Relaxed structures from a DFT study of Co at the Σ17 (410)[001] symmetric tilt grain boundary in fcc Cu

They can include metastable forms and reference structures, such as a clean host or a free molecule. Learned potentials proposed many of the starting structures, and made any amorphous part.

A periodic cell (CoCu161, net moment 1.9 μB), relaxed in r2SCAN with the first 27 atoms held:
162
Lattice="5.3635 -7.3714 0 5.3635 7.3714 0 0 0 23.923" pbc="T T T"
Cu 3.576 -4.219 0
Cu 7.151 -4.219 0
Cu 1.788 -2.368 0
Cu 5.363 -2.368 0
Cu 8.939 -2.368 0
Cu 3.576 -0.563 0
Cu 7.151 -0.563 0
Cu 5.363 3.152 0
Cu 5.363 6.808 0
Cu 5.363 -5.794 1.153
Cu 3.576 1.577 1.153
Cu 7.151 1.577 1.153
Cu 1.788 -0.205 1.53
Cu 5.363 -0.205 1.53
Cu 8.939 -0.205 1.53
Cu 3.576 -2.046 1.851
Cu 7.151 -2.046 1.851
Cu 5.363 5.325 1.851
Cu 3.576 -2.046 22.072
Cu 7.151 -2.046 22.072
Cu 5.363 5.325 22.072
Cu 1.788 -0.205 22.393
Cu 5.363 -0.205 22.393
Cu 8.939 -0.205 22.393
Cu 5.363 -5.794 22.77
Cu 3.576 1.577 22.77
Cu 7.151 1.577 22.77
Cu 5.364 -3.662 2.195
Cu 3.576 3.709 2.195
Cu 7.151 3.709 2.194
Cu 1.788 2.005 2.735
Cu 5.364 2.005 2.735
Cu 8.94 2.005 2.735
Cu 5.365 -7.18 3.204
Cu 3.576 0.191 3.204
Cu 7.152 0.192 3.204
Cu 1.79 -1.553 3.61
Cu 5.366 -1.552 3.612
Cu 8.941 -1.551 3.612
Cu 3.577 -3.252 4.024
Cu 7.153 -3.251 4.024
Cu 5.365 4.12 4.023
Cu 5.366 -4.968 4.436
Cu 3.578 2.403 4.436
Cu 7.153 2.404 4.435
Cu 1.791 0.649 4.893
Cu 5.365 0.65 4.892
Cu 8.943 0.651 4.892
Cu 3.577 -1.099 5.35
Cu 7.156 -1.097 5.353
Cu 5.37 6.272 5.35
Cu 5.367 -2.826 5.775
Cu 3.581 4.545 5.775
Cu 7.156 4.545 5.777
Cu 3.581 -4.547 6.183
Cu 7.156 -4.548 6.182
Cu 5.368 2.824 6.183
Cu 5.371 -6.274 6.607
Cu 3.579 1.097 6.607
Cu 7.157 1.098 6.606
Cu 1.794 -0.652 7.067
Cu 5.367 -0.651 7.061
Cu 8.95 -0.651 7.062
Cu 3.582 -2.406 7.523
Cu 7.16 -2.403 7.521
Cu 5.372 4.965 7.524
Cu 5.373 -4.12 7.936
Cu 7.16 3.247 7.937
Cu 3.583 3.25 7.935
Cu 1.795 1.549 8.348
Cu 5.369 1.55 8.348
Cu 8.949 1.549 8.349
Cu 3.587 -0.193 8.755
Co 7.16 -0.196 8.76
Cu 5.37 7.177 8.756
Cu 1.798 -2.007 9.224
Cu 5.373 -2.004 9.223
Cu 8.948 -2.005 9.224
Cu 3.585 -3.711 9.766
Cu 7.16 -3.708 9.761
Cu 5.373 3.661 9.766
Cu 5.375 -5.325 10.11
Cu 3.583 2.047 10.11
Cu 7.16 2.042 10.109
Cu 1.799 0.203 10.426
Cu 5.368 0.204 10.435
Cu 8.955 0.203 10.437
Cu 3.585 -1.578 10.809
Cu 7.162 -1.583 10.815
Cu 5.376 5.793 10.809
Cu 5.381 -6.809 11.962
Cu 5.37 -3.154 11.979
Cu 3.579 0.563 11.962
Cu 7.161 0.561 11.96
Cu 1.797 2.372 11.96
Cu 5.371 2.367 11.962
Cu 8.95 2.367 11.962
Cu 3.587 4.218 11.978
Cu 7.16 4.214 11.953
Cu 3.58 -1.579 13.115
Cu 7.161 -1.578 13.118
Cu 5.378 5.793 13.115
Cu 1.797 0.206 13.497
Cu 5.37 0.205 13.488
Cu 8.95 0.204 13.488
Cu 5.372 -5.327 13.813
Cu 3.585 2.044 13.813
Cu 7.16 2.043 13.812
Cu 3.583 -3.712 14.158
Cu 7.16 -3.712 14.157
Cu 5.373 3.659 14.158
Cu 1.796 -2.007 14.701
Cu 5.37 -2.007 14.695
Cu 8.95 -2.007 14.695
Cu 3.584 -0.193 15.168
Cu 7.159 -0.192 15.165
Cu 5.371 7.178 15.168
Cu 5.371 1.549 15.575
Cu 8.947 1.549 15.575
Cu 1.796 1.551 15.577
Cu 5.371 -4.122 15.985
Cu 3.583 3.25 15.985
Cu 7.159 3.248 15.986
Cu 3.583 -2.405 16.399
Cu 7.158 -2.404 16.397
Cu 5.37 4.967 16.399
Cu 1.794 -0.65 16.858
Cu 5.37 -0.652 16.857
Cu 8.944 -0.652 16.857
Cu 5.369 -6.275 17.315
Cu 3.581 1.097 17.315
Cu 7.157 1.096 17.314
Cu 3.581 -4.547 17.739
Cu 7.157 -4.547 17.74
Cu 5.369 2.824 17.739
Cu 5.368 -2.826 18.146
Cu 3.579 4.545 18.146
Cu 7.155 4.546 18.145
Cu 3.58 -1.098 18.571
Cu 7.155 -1.098 18.57
Cu 5.367 6.274 18.571
Cu 1.791 0.65 19.028
Cu 5.367 0.65 19.028
Cu 8.942 0.65 19.028
Cu 5.366 -4.969 19.487
Cu 3.578 2.403 19.487
Cu 7.153 2.403 19.486
Cu 3.577 -3.251 19.899
Cu 7.153 -3.25 19.899
Cu 5.365 4.121 19.899
Cu 1.789 -1.551 20.31
Cu 5.365 -1.551 20.31
Cu 8.941 -1.551 20.309
Cu 5.365 -7.18 20.719
Cu 3.577 0.192 20.719
Cu 7.153 0.192 20.719
Cu 1.789 2.006 21.188
Cu 5.364 2.006 21.187
Cu 8.94 2.006 21.188
Cu 5.364 -3.661 21.727
Cu 3.576 3.71 21.727
Cu 7.152 3.71 21.727

A periodic cell (CoCu161, net moment 1.9 μB), relaxed in r2SCAN with the first 27 atoms held:
162
Lattice="5.3635 -7.3714 0 5.3635 7.3714 0 0 0 23.923" pbc="T T T"
Cu 3.576 -4.219 0
Cu 7.151 -4.219 0
Cu 1.788 -2.368 0
Cu 5.363 -2.368 0
Cu 8.939 -2.368 0
Cu 3.576 -0.563 0
Cu 7.151 -0.563 0
Cu 5.363 3.152 0
Cu 5.363 6.808 0
Cu 5.363 -5.794 1.153
Cu 3.576 1.577 1.153
Cu 7.151 1.577 1.153
Cu 1.788 -0.205 1.53
Cu 5.363 -0.205 1.53
Cu 8.939 -0.205 1.53
Cu 3.576 -2.046 1.851
Cu 7.151 -2.046 1.851
Cu 5.363 5.325 1.851
Cu 3.576 -2.046 22.072
Cu 7.151 -2.046 22.072
Cu 5.363 5.325 22.072
Cu 1.788 -0.205 22.393
Cu 5.363 -0.205 22.393
Cu 8.939 -0.205 22.393
Cu 5.363 -5.794 22.77
Cu 3.576 1.577 22.77
Cu 7.151 1.577 22.77
Cu 5.364 -3.661 2.194
Cu 3.576 3.71 2.195
Cu 7.151 3.71 2.194
Cu 1.788 2.006 2.735
Cu 5.364 2.006 2.736
Cu 8.939 2.006 2.735
Cu 5.364 -7.179 3.204
Cu 3.576 0.192 3.204
Cu 7.153 0.192 3.204
Cu 1.79 -1.551 3.612
Cu 5.366 -1.551 3.611
Cu 8.941 -1.551 3.612
Cu 3.577 -3.251 4.024
Cu 7.153 -3.251 4.024
Cu 5.365 4.121 4.024
Cu 5.365 -4.967 4.436
Cu 3.578 2.404 4.436
Cu 7.153 2.404 4.436
Cu 1.79 0.652 4.894
Cu 5.366 0.65 4.893
Cu 8.943 0.652 4.894
Cu 3.579 -1.097 5.351
Cu 7.156 -1.097 5.352
Cu 5.368 6.276 5.351
Cu 5.368 -2.823 5.774
Cu 3.581 4.547 5.776
Cu 7.156 4.547 5.776
Cu 3.58 -4.546 6.183
Cu 7.157 -4.545 6.183
Cu 5.368 2.824 6.182
Cu 5.369 -6.269 6.61
Cu 3.581 1.098 6.607
Cu 7.156 1.098 6.607
Cu 5.37 -0.651 7.067
Cu 1.794 -0.65 7.064
Cu 8.947 -0.65 7.064
Cu 3.582 -2.401 7.522
Cu 7.16 -2.401 7.522
Cu 5.371 4.969 7.521
Cu 5.371 -4.115 7.933
Cu 3.587 3.252 7.935
Cu 7.157 3.252 7.935
Cu 5.371 1.55 8.347
Cu 1.796 1.553 8.348
Cu 8.945 1.553 8.348
Cu 3.584 -0.193 8.754
Cu 7.161 -0.193 8.754
Cu 5.372 7.184 8.757
Cu 1.793 -2.003 9.221
Cu 5.373 -2.008 9.228
Cu 8.952 -2.004 9.222
Cu 3.578 -3.706 9.764
Cu 7.166 -3.708 9.764
Cu 5.372 3.66 9.766
Co 5.372 -5.332 10.116
Cu 3.583 2.044 10.108
Cu 7.162 2.044 10.108
Cu 1.797 0.203 10.432
Cu 5.374 0.205 10.427
Cu 8.95 0.203 10.432
Cu 3.582 -1.575 10.806
Cu 7.165 -1.576 10.807
Cu 5.374 5.793 10.809
Cu 5.37 -3.167 11.931
Cu 5.374 -6.819 11.97
Cu 3.588 0.56 11.959
Cu 7.158 0.559 11.959
Cu 1.799 2.365 11.961
Cu 5.373 2.367 11.96
Cu 8.944 2.364 11.96
Cu 3.588 4.218 11.97
Cu 7.157 4.218 11.967
Cu 3.59 -1.582 13.112
Cu 7.155 -1.583 13.113
Cu 5.374 5.785 13.117
Cu 1.801 0.201 13.492
Cu 5.372 0.203 13.491
Cu 8.944 0.201 13.492
Cu 5.372 -5.325 13.808
Cu 3.585 2.042 13.813
Cu 7.159 2.042 13.812
Cu 3.582 -3.714 14.158
Cu 7.161 -3.714 14.159
Cu 5.372 3.655 14.16
Cu 1.799 -2.009 14.695
Cu 5.372 -2.01 14.7
Cu 8.945 -2.009 14.695
Cu 3.585 -0.195 15.166
Cu 7.158 -0.195 15.166
Cu 5.371 7.177 15.162
Cu 1.795 1.548 15.575
Cu 5.371 1.547 15.577
Cu 8.947 1.548 15.574
Cu 5.371 -4.125 15.985
Cu 3.584 3.247 15.986
Cu 7.158 3.247 15.986
Cu 3.582 -2.406 16.399
Cu 7.158 -2.406 16.398
Cu 5.37 4.966 16.397
Cu 1.793 -0.653 16.855
Cu 5.369 -0.653 16.858
Cu 8.945 -0.653 16.855
Cu 5.368 -6.278 17.313
Cu 3.58 1.095 17.314
Cu 7.157 1.095 17.314
Cu 3.581 -4.549 17.739
Cu 7.156 -4.549 17.739
Cu 5.369 2.823 17.739
Cu 5.367 -2.828 18.145
Cu 3.58 4.545 18.145
Cu 7.155 4.544 18.145
Cu 3.579 -1.099 18.57
Cu 7.155 -1.099 18.57
Cu 5.367 6.272 18.57
Cu 1.791 0.648 19.027
Cu 5.367 0.649 19.028
Cu 8.943 0.648 19.027
Cu 5.365 -4.97 19.486
Cu 3.578 2.402 19.486
Cu 7.153 2.402 19.487
Cu 3.577 -3.251 19.899
Cu 7.153 -3.251 19.899
Cu 5.365 4.12 19.899
Cu 1.789 -1.552 20.309
Cu 5.365 -1.552 20.309
Cu 8.941 -1.551 20.309
Cu 5.365 -7.18 20.719
Cu 3.577 0.191 20.718
Cu 7.153 0.191 20.719
Cu 1.789 2.005 21.187
Cu 5.364 2.005 21.187
Cu 8.94 2.005 21.187
Cu 5.364 -3.661 21.727
Cu 3.576 3.71 21.727
Cu 7.152 3.71 21.727

A periodic cell (CoCu161, net moment 1.9 μB), relaxed in r2SCAN with the first 27 atoms held:
162
Lattice="5.3635 -7.3714 0 5.3635 7.3714 0 0 0 23.923" pbc="T T T"
Cu 3.576 -4.219 0
Cu 7.151 -4.219 0
Cu 1.788 -2.368 0
Cu 5.363 -2.368 0
Cu 8.939 -2.368 0
Cu 3.576 -0.563 0
Cu 7.151 -0.563 0
Cu 5.363 3.152 0
Cu 5.363 6.808 0
Cu 5.363 -5.794 1.153
Cu 3.576 1.577 1.153
Cu 7.151 1.577 1.153
Cu 1.788 -0.205 1.53
Cu 5.363 -0.205 1.53
Cu 8.939 -0.205 1.53
Cu 3.576 -2.046 1.851
Cu 7.151 -2.046 1.851
Cu 5.363 5.325 1.851
Cu 3.576 -2.046 22.072
Cu 7.151 -2.046 22.072
Cu 5.363 5.325 22.072
Cu 1.788 -0.205 22.393
Cu 5.363 -0.205 22.393
Cu 8.939 -0.205 22.393
Cu 5.363 -5.794 22.77
Cu 3.576 1.577 22.77
Cu 7.151 1.577 22.77
Cu 5.364 -3.662 2.194
Cu 3.575 3.709 2.195
Cu 7.152 3.71 2.195
Cu 1.788 2.005 2.735
Cu 5.364 2.005 2.735
Cu 8.939 2.005 2.735
Cu 5.365 -7.179 3.204
Cu 3.577 0.191 3.204
Cu 7.152 0.191 3.204
Cu 1.79 -1.551 3.611
Cu 5.366 -1.552 3.612
Cu 8.941 -1.551 3.611
Cu 3.577 -3.252 4.024
Cu 7.153 -3.252 4.024
Cu 5.365 4.119 4.023
Cu 5.366 -4.968 4.436
Cu 3.578 2.403 4.436
Cu 7.153 2.403 4.436
Cu 5.367 0.649 4.894
Cu 1.792 0.65 4.893
Cu 8.941 0.651 4.893
Cu 5.367 6.273 5.349
Cu 3.581 -1.099 5.351
Cu 7.155 -1.099 5.351
Cu 5.368 -2.826 5.779
Cu 3.581 4.546 5.775
Cu 7.155 4.546 5.774
Cu 3.579 -4.548 6.182
Cu 7.159 -4.548 6.182
Cu 5.369 2.822 6.183
Cu 5.369 -6.273 6.605
Cu 3.583 1.097 6.607
Cu 7.156 1.097 6.608
Cu 5.371 -0.657 7.071
Cu 1.794 -0.649 7.062
Cu 8.947 -0.649 7.062
Cu 3.581 -2.406 7.523
Cu 7.162 -2.406 7.524
Cu 5.371 4.968 7.518
Cu 5.373 -4.122 7.933
Cu 3.589 3.249 7.935
Cu 7.155 3.249 7.935
Cu 1.797 1.552 8.346
Cu 8.945 1.553 8.347
Cu 5.371 1.544 8.351
Cu 3.585 -0.194 8.756
Cu 7.161 -0.195 8.757
Cu 5.372 7.183 8.753
Cu 1.791 -2.001 9.216
Co 5.374 -2.011 9.242
Cu 8.955 -2.002 9.216
Cu 3.574 -3.707 9.765
Cu 7.171 -3.709 9.766
Cu 5.373 3.663 9.765
Cu 5.373 -5.314 10.109
Cu 3.589 2.044 10.11
Cu 7.156 2.043 10.109
Cu 1.794 0.213 10.427
Cu 5.373 0.198 10.439
Cu 8.954 0.213 10.428
Cu 3.56 -1.572 10.811
Cu 7.19 -1.572 10.812
Cu 5.374 5.797 10.808
Cu 5.373 -3.143 11.884
Cu 5.374 -6.806 11.958
Cu 3.583 0.563 11.963
Cu 7.164 0.563 11.962
Cu 1.797 2.371 11.963
Cu 5.372 2.367 11.961
Cu 8.947 2.371 11.963
Cu 3.591 4.217 11.985
Cu 7.153 4.218 11.985
Cu 3.598 -1.582 13.115
Cu 7.147 -1.582 13.115
Cu 5.373 5.794 13.113
Cu 1.797 0.202 13.489
Cu 5.372 0.208 13.49
Cu 8.948 0.202 13.488
Cu 5.372 -5.328 13.812
Cu 3.583 2.047 13.813
Cu 7.161 2.047 13.812
Cu 3.587 -3.713 14.161
Cu 7.157 -3.713 14.161
Cu 5.372 3.66 14.158
Cu 1.8 -2.008 14.692
Cu 5.372 -2.004 14.708
Cu 8.944 -2.008 14.692
Cu 3.584 -0.193 15.165
Cu 7.158 -0.193 15.165
Cu 5.371 7.177 15.164
Cu 1.795 1.548 15.575
Cu 8.947 1.548 15.575
Cu 5.371 1.55 15.575
Cu 5.371 -4.124 15.986
Cu 3.583 3.249 15.986
Cu 7.159 3.249 15.986
Cu 3.581 -2.404 16.4
Cu 7.16 -2.404 16.4
Cu 5.37 4.968 16.395
Cu 1.794 -0.652 16.855
Cu 8.945 -0.652 16.855
Cu 5.369 -0.649 16.86
Cu 5.369 -6.276 17.313
Cu 3.58 1.096 17.314
Cu 7.157 1.096 17.314
Cu 3.581 -4.547 17.739
Cu 7.156 -4.547 17.739
Cu 5.369 2.825 17.739
Cu 5.367 -2.826 18.145
Cu 3.581 4.545 18.146
Cu 7.154 4.545 18.146
Cu 3.579 -1.098 18.57
Cu 7.156 -1.097 18.571
Cu 5.367 6.274 18.57
Cu 1.791 0.65 19.027
Cu 8.943 0.65 19.027
Cu 5.367 0.65 19.029
Cu 5.366 -4.969 19.486
Cu 3.578 2.403 19.486
Cu 7.154 2.403 19.486
Cu 3.577 -3.25 19.899
Cu 7.153 -3.251 19.899
Cu 5.365 4.121 19.899
Cu 1.789 -1.551 20.309
Cu 5.365 -1.551 20.309
Cu 8.941 -1.551 20.309
Cu 5.365 -7.18 20.719
Cu 3.576 0.192 20.719
Cu 7.153 0.192 20.719
Cu 1.789 2.005 21.187
Cu 5.364 2.006 21.187
Cu 8.94 2.006 21.187
Cu 5.364 -3.661 21.727
Cu 3.576 3.71 21.727
Cu 7.152 3.71 21.727

A periodic cell (CoCu161, net moment 1.9 μB), relaxed in r2SCAN with the first 27 atoms held:
162
Lattice="5.3635 -7.3714 0 5.3635 7.3714 0 0 0 23.923" pbc="T T T"
Cu 3.576 -4.219 0
Cu 7.151 -4.219 0
Cu 1.788 -2.368 0
Cu 5.363 -2.368 0
Cu 8.939 -2.368 0
Cu 3.576 -0.563 0
Cu 7.151 -0.563 0
Cu 5.363 3.152 0
Cu 5.363 6.808 0
Cu 5.363 -5.794 1.153
Cu 3.576 1.577 1.153
Cu 7.151 1.577 1.153
Cu 1.788 -0.205 1.53
Cu 5.363 -0.205 1.53
Cu 8.939 -0.205 1.53
Cu 3.576 -2.046 1.851
Cu 7.151 -2.046 1.851
Cu 5.363 5.325 1.851
Cu 3.576 -2.046 22.072
Cu 7.151 -2.046 22.072
Cu 5.363 5.325 22.072
Cu 1.788 -0.205 22.393
Cu 5.363 -0.205 22.393
Cu 8.939 -0.205 22.393
Cu 5.363 -5.794 22.77
Cu 3.576 1.577 22.77
Cu 7.151 1.577 22.77
Cu 5.364 -3.662 2.194
Cu 3.576 3.709 2.194
Cu 7.151 3.71 2.194
Cu 1.788 2.004 2.735
Cu 5.364 2.005 2.735
Cu 8.94 2.005 2.734
Cu 5.365 -7.18 3.204
Cu 3.577 0.191 3.204
Cu 7.152 0.191 3.203
Cu 1.79 -1.552 3.612
Cu 5.365 -1.552 3.612
Cu 8.942 -1.552 3.612
Cu 3.577 -3.252 4.023
Cu 7.153 -3.252 4.023
Cu 5.365 4.119 4.023
Cu 5.366 -4.968 4.435
Cu 3.578 2.403 4.435
Cu 7.154 2.403 4.436
Cu 1.791 0.649 4.894
Cu 5.366 0.65 4.893
Cu 8.942 0.651 4.892
Cu 7.156 -1.099 5.349
Cu 3.579 -1.1 5.351
Cu 5.369 6.272 5.352
Cu 5.368 -2.826 5.776
Cu 3.581 4.545 5.777
Cu 7.156 4.545 5.776
Cu 3.582 -4.547 6.183
Cu 7.157 -4.549 6.182
Cu 5.368 2.825 6.183
Cu 5.369 -6.274 6.604
Cu 3.582 1.097 6.605
Cu 7.157 1.098 6.605
Cu 1.796 -0.656 7.069
Cu 5.371 -0.651 7.062
Cu 8.945 -0.651 7.062
Cu 3.584 -2.406 7.524
Cu 7.159 -2.405 7.518
Cu 5.371 4.966 7.524
Cu 5.374 -4.123 7.936
Cu 3.581 3.248 7.936
Cu 7.16 3.251 7.934
Cu 1.795 1.542 8.348
Cu 5.372 1.553 8.345
Cu 8.946 1.552 8.344
Cu 3.587 -0.192 8.753
Cu 7.16 -0.192 8.751
Cu 5.371 7.179 8.752
Cu 1.798 -2.009 9.234
Cu 5.38 -2.007 9.219
Cu 8.942 -2.006 9.218
Cu 3.589 -3.711 9.766
Cu 7.162 -3.715 9.767
Cu 5.369 3.662 9.767
Cu 5.375 -5.331 10.11
Cu 3.584 2.04 10.111
Cu 7.16 2.048 10.106
Cu 5.378 0.207 10.424
Cu 8.946 0.209 10.423
Co 1.799 0.201 10.457
Cu 3.601 -1.574 10.804
Cu 7.163 -1.577 10.807
Cu 5.358 5.799 10.803
Cu 7.16 4.233 11.925
Cu 5.354 -6.806 11.97
Cu 5.376 -3.151 11.963
Cu 3.607 0.565 11.97
Cu 7.162 0.564 11.958
Cu 1.796 2.365 11.964
Cu 5.379 2.374 11.963
Cu 8.942 2.375 11.963
Cu 3.581 4.22 11.961
Cu 3.583 -1.581 13.11
Cu 7.161 -1.58 13.113
Cu 5.376 5.789 13.109
Cu 1.797 0.206 13.479
Cu 5.383 0.204 13.5
Cu 8.939 0.205 13.5
Cu 5.37 -5.325 13.815
Cu 3.587 2.046 13.816
Cu 7.16 2.046 13.812
Cu 3.583 -3.711 14.159
Cu 7.16 -3.711 14.159
Cu 5.374 3.661 14.16
Cu 1.796 -2.004 14.698
Cu 5.37 -2.008 14.695
Cu 8.95 -2.008 14.695
Cu 3.582 -0.194 15.162
Cu 7.159 -0.197 15.172
Cu 5.373 7.178 15.161
Cu 1.796 1.548 15.574
Cu 5.372 1.55 15.578
Cu 8.947 1.55 15.578
Cu 5.372 -4.122 15.987
Cu 3.583 3.249 15.987
Cu 7.159 3.25 15.986
Cu 3.583 -2.404 16.399
Cu 7.159 -2.404 16.399
Cu 5.371 4.968 16.398
Cu 1.794 -0.651 16.856
Cu 5.368 -0.652 16.858
Cu 8.947 -0.652 16.857
Cu 5.369 -6.276 17.313
Cu 3.581 1.095 17.314
Cu 7.157 1.097 17.315
Cu 3.581 -4.546 17.74
Cu 7.157 -4.548 17.739
Cu 5.369 2.825 17.74
Cu 5.368 -2.826 18.145
Cu 3.58 4.546 18.146
Cu 7.155 4.546 18.146
Cu 3.579 -1.098 18.571
Cu 7.155 -1.097 18.57
Cu 5.368 6.273 18.571
Cu 1.791 0.65 19.027
Cu 5.367 0.65 19.028
Cu 8.943 0.65 19.028
Cu 5.366 -4.969 19.486
Cu 3.578 2.403 19.486
Cu 7.154 2.403 19.486
Cu 3.577 -3.25 19.899
Cu 7.153 -3.25 19.899
Cu 5.365 4.121 19.9
Cu 1.789 -1.551 20.31
Cu 5.365 -1.551 20.309
Cu 8.94 -1.551 20.309
Cu 5.365 -7.18 20.719
Cu 3.577 0.192 20.719
Cu 7.153 0.192 20.719
Cu 1.789 2.006 21.188
Cu 5.364 2.005 21.187
Cu 8.94 2.006 21.188
Cu 5.364 -3.661 21.726
Cu 3.576 3.71 21.727
Cu 7.152 3.71 21.727

A periodic cell (CoCu161, net moment 1.9 μB), relaxed in r2SCAN with the first 27 atoms held:
162
Lattice="5.3635 -7.3714 0 5.3635 7.3714 0 0 0 23.923" pbc="T T T"
Cu 3.576 -4.219 0
Cu 7.151 -4.219 0
Cu 1.788 -2.368 0
Cu 5.363 -2.368 0
Cu 8.939 -2.368 0
Cu 3.576 -0.563 0
Cu 7.151 -0.563 0
Cu 5.363 3.152 0
Cu 5.363 6.808 0
Cu 5.363 -5.794 1.153
Cu 3.576 1.577 1.153
Cu 7.151 1.577 1.153
Cu 1.788 -0.205 1.53
Cu 5.363 -0.205 1.53
Cu 8.939 -0.205 1.53
Cu 3.576 -2.046 1.851
Cu 7.151 -2.046 1.851
Cu 5.363 5.325 1.851
Cu 3.576 -2.046 22.072
Cu 7.151 -2.046 22.072
Cu 5.363 5.325 22.072
Cu 1.788 -0.205 22.393
Cu 5.363 -0.205 22.393
Cu 8.939 -0.205 22.393
Cu 5.363 -5.794 22.77
Cu 3.576 1.577 22.77
Cu 7.151 1.577 22.77
Cu 5.364 -3.661 2.194
Cu 3.576 3.71 2.195
Cu 7.152 3.71 2.195
Cu 1.788 2.006 2.735
Cu 5.363 2.006 2.735
Cu 8.94 2.006 2.735
Cu 5.364 -7.18 3.204
Cu 3.576 0.192 3.204
Cu 7.152 0.192 3.203
Cu 1.79 -1.551 3.612
Cu 5.365 -1.551 3.612
Cu 8.941 -1.551 3.612
Cu 3.577 -3.251 4.024
Cu 7.152 -3.251 4.024
Cu 5.365 4.12 4.024
Cu 5.366 -4.967 4.436
Cu 3.576 2.405 4.437
Cu 7.153 2.404 4.435
Cu 1.79 0.651 4.894
Cu 5.366 0.652 4.892
Cu 8.942 0.652 4.893
Cu 3.579 -1.098 5.351
Cu 7.156 -1.097 5.351
Cu 5.367 6.274 5.352
Cu 5.369 -2.824 5.777
Cu 3.58 4.548 5.776
Cu 7.155 4.546 5.776
Cu 3.581 -4.545 6.183
Cu 7.155 -4.546 6.186
Cu 5.366 2.826 6.183
Cu 5.369 -6.272 6.608
Cu 3.581 1.099 6.606
Cu 7.156 1.1 6.605
Cu 1.794 -0.652 7.065
Cu 5.369 -0.648 7.061
Cu 8.947 -0.649 7.064
Cu 3.582 -2.404 7.521
Cu 7.16 -2.402 7.524
Cu 5.37 4.967 7.524
Cu 5.374 -4.118 7.94
Cu 3.578 3.253 7.94
Cu 7.16 3.252 7.936
Cu 1.797 1.55 8.348
Cu 5.37 1.553 8.346
Cu 8.945 1.552 8.345
Cu 3.584 -0.193 8.752
Cu 7.159 -0.187 8.751
Cu 5.373 7.178 8.754
Cu 1.798 -2.01 9.225
Cu 5.371 -1.996 9.22
Cu 8.949 -1.998 9.227
Cu 3.593 -3.709 9.767
Co 7.161 -3.699 9.784
Cu 5.364 3.661 9.765
Cu 5.373 -5.335 10.107
Cu 3.586 2.037 10.112
Cu 7.16 2.053 10.109
Cu 1.799 0.203 10.43
Cu 5.375 0.212 10.431
Cu 8.948 0.211 10.43
Cu 3.586 -1.575 10.805
Cu 7.157 -1.552 10.807
Cu 5.378 5.796 10.807
Cu 5.392 -3.156 11.911
Cu 3.57 4.216 11.918
Cu 5.373 -6.814 11.962
Cu 3.586 0.556 11.964
Cu 7.162 0.576 11.964
Cu 1.796 2.357 11.967
Cu 5.37 2.372 11.965
Cu 8.953 2.373 11.964
Cu 7.159 4.219 11.956
Cu 3.592 -1.59 13.111
Cu 7.164 -1.582 13.11
Cu 5.366 5.784 13.112
Cu 1.796 0.195 13.491
Cu 5.375 0.203 13.489
Cu 8.947 0.206 13.491
Cu 5.374 -5.334 13.817
Cu 3.584 2.037 13.816
Cu 7.161 2.05 13.816
Cu 3.59 -3.716 14.162
Cu 7.161 -3.714 14.156
Cu 5.367 3.657 14.162
Cu 1.797 -2.014 14.693
Cu 5.376 -2.008 14.698
Cu 8.945 -2.006 14.701
Cu 3.585 -0.199 15.162
Cu 7.159 -0.196 15.164
Cu 5.37 7.173 15.164
Cu 1.796 1.545 15.573
Cu 5.371 1.547 15.576
Cu 8.947 1.547 15.578
Cu 5.373 -4.124 15.986
Cu 3.582 3.247 15.986
Cu 7.159 3.248 15.989
Cu 3.583 -2.407 16.398
Cu 7.158 -2.406 16.399
Cu 5.371 4.965 16.398
Cu 1.795 -0.654 16.854
Cu 5.369 -0.653 16.857
Cu 8.945 -0.652 16.858
Cu 5.37 -6.278 17.313
Cu 3.581 1.093 17.312
Cu 7.156 1.094 17.314
Cu 3.582 -4.548 17.739
Cu 7.157 -4.55 17.739
Cu 5.368 2.823 17.739
Cu 5.368 -2.827 18.146
Cu 3.58 4.544 18.146
Cu 7.156 4.544 18.146
Cu 3.579 -1.1 18.57
Cu 7.155 -1.099 18.57
Cu 5.368 6.272 18.57
Cu 1.792 0.648 19.027
Cu 5.366 0.649 19.028
Cu 8.943 0.649 19.028
Cu 5.366 -4.97 19.486
Cu 3.578 2.401 19.486
Cu 7.154 2.402 19.486
Cu 3.578 -3.251 19.9
Cu 7.153 -3.252 19.899
Cu 5.365 4.12 19.899
Cu 1.789 -1.552 20.31
Cu 5.365 -1.552 20.31
Cu 8.94 -1.552 20.309
Cu 5.365 -7.18 20.718
Cu 3.577 0.191 20.719
Cu 7.153 0.191 20.718
Cu 1.789 2.005 21.187
Cu 5.364 2.005 21.187
Cu 8.94 2.005 21.187
Cu 5.364 -3.661 21.727
Cu 3.576 3.71 21.727
Cu 7.152 3.71 21.727
